Relaxed point defects in In4As3P (Pmm2)

Each is one defect in a periodic cell, named by the atoms that it adds and removes. Nearby atoms may have rearranged, and its site needn't be the most stable one. Unless it was free, the lattice is the bulk crystal's, which may come from another functional.

Sr in place of one In atom (As18In23P6Sr, charge -1), relaxed in r2SCAN+rVV10:
48
Lattice="0 8.5309 -6.0316 0 8.5309 6.0316 12.7926 0 0" pbc="T T T"
As 2.14 8.587 -4.575
As 10.65 8.595 -4.579
As 6.394 8.575 -4.463
In 2.12 6.401 -3.124
In 10.649 6.408 -3.133
In 6.387 6.344 -3.044
In 2.211 10.674 -2.96
In 10.58 10.684 -2.965
In 6.394 10.756 -3.003
As 12.777 6.451 -1.679
As 4.241 6.346 -1.544
As 8.533 6.35 -1.547
As 12.791 10.724 -1.525
As 12.788 14.888 -1.521
As 4.313 10.639 -1.415
As 8.478 10.643 -1.418
As 4.302 14.944 -1.419
As 8.484 14.944 -1.42
In 12.784 8.52 -0.122
In 4.306 0.075 -0.004
In 8.482 0.076 -0.004
In 4.298 8.45 0.009
In 8.487 8.455 0.005
In 4.301 4.255 0.06
In 8.485 4.262 0.061
In 4.253 12.793 0.079
In 8.534 12.793 0.08
In 12.79 12.804 0.067
Sr 0.004 4.331 0.32
P 6.392 4.267 1.497
As 2.121 8.467 1.462
As 10.66 8.476 1.465
P 2.132 12.791 1.493
P 6.392 12.802 1.497
P 10.655 12.792 1.492
As 6.395 8.48 1.571
P 2.458 4.247 1.738
P 10.336 4.258 1.73
In 2.116 10.653 2.919
In 10.678 10.66 2.927
In 6.393 6.302 3.036
In 6.397 10.72 2.972
In 2.206 6.362 3.063
In 10.58 6.369 3.06
As 0.004 10.667 4.406
As 4.256 10.709 4.474
As 8.535 10.714 4.478
In 0.002 8.564 5.923

Sr in place of one In atom (As18In23P6Sr, charge +1), loosely relaxed in r2SCAN+rVV10:
48
Lattice="0 8.5309 -6.0316 0 8.5309 6.0316 12.7926 0 0" pbc="T T T"
As 10.707 8.378 -4.692
As 6.461 8.49 -4.557
As 2.167 8.659 -4.401
In 10.702 10.697 -3.611
In 2.182 6.35 -3.195
In 6.621 10.696 -3.164
In 6.367 6.364 -3.008
In 10.651 6.446 -2.902
Sr 1.747 10.841 -2.284
As 0.078 6.417 -1.562
As 0.044 2.151 -1.486
As 4.252 2.161 -1.508
As 8.518 2.166 -1.493
As 4.233 6.313 -1.505
As 8.486 6.469 -1.485
As 4.64 10.685 -1.525
As 0.113 14.839 -1.543
As 8.516 14.793 -1.492
As 9.06 10.681 -1.274
As 11.631 10.691 -1.147
In 4.351 8.529 -0.09
In 4.227 0.038 0.027
In 0.142 4.318 0.004
In 8.519 4.329 -0.012
In 4.344 12.78 0.018
In 4.253 4.218 0.113
In 12.6 8.427 0.087
In 8.548 8.482 0.16
In 8.532 12.835 0.225
In 12.601 12.91 0.203
P 10.704 4.398 1.334
As 2.12 8.644 1.372
P 2.109 12.724 1.38
P 2.151 4.225 1.539
P 6.461 4.292 1.488
As 6.371 8.517 1.578
P 6.379 12.803 1.565
As 10.614 8.439 1.743
P 10.594 12.875 1.714
In 2.197 6.398 2.818
In 6.383 6.327 3.032
In 2.135 10.733 2.981
In 6.379 10.711 3.023
In 10.691 6.221 3.125
In 10.685 10.713 3.079
As 4.236 6.411 4.529
In 8.529 8.469 5.913
In 0.182 8.477 5.99

Sr in place of one In atom (As18In23P6Sr, atomic moments summing to 0.5 μB), relaxed in r2SCAN+rVV10:
48
Lattice="0 8.5309 -6.0316 0 8.5309 6.0316 12.7926 0 0" pbc="T T T"
As 2.171 8.572 -4.569
As 10.647 8.556 -4.569
As 6.393 8.526 -4.464
In 2.307 6.345 -3.155
In 10.566 6.338 -3.153
In 6.428 6.318 -3.012
In 2.176 10.702 -3.013
In 6.401 10.695 -2.989
In 10.612 10.624 -2.942
As 0.048 6.981 -2.004
As 4.282 2.179 -1.528
As 8.549 2.165 -1.531
As 4.302 6.343 -1.467
As 8.555 6.32 -1.462
As 4.28 10.663 -1.455
As 0.014 10.804 -1.505
As 0.017 2.312 -1.45
As 8.493 10.623 -1.414
As 4.289 14.897 -1.438
As 8.481 14.903 -1.412
In 0.017 0.101 -0.065
In 8.477 0.048 -0.008
In 4.277 8.509 0.017
In 8.517 8.47 0.047
In 0.033 8.7 0.019
In 4.255 4.228 0.12
In 8.468 4.204 0.127
Sr 12.61 4.907 0.081
In 4.283 12.771 0.094
In 8.537 12.761 0.098
In 0.01 12.886 0.094
P 6.36 4.23 1.543
As 10.682 8.434 1.534
P 2.149 12.749 1.508
P 10.672 12.733 1.512
P 6.408 12.78 1.526
P 2.2 4.225 1.566
As 2.149 8.47 1.552
As 6.392 8.474 1.572
P 10.412 4.18 1.719
In 6.392 6.29 3.039
In 10.748 10.636 3.021
In 2.095 10.67 3.03
In 6.414 10.693 2.99
In 2.191 6.263 3.051
In 10.591 6.282 3.106
As 0.007 6.424 4.534
In 4.317 8.576 5.997
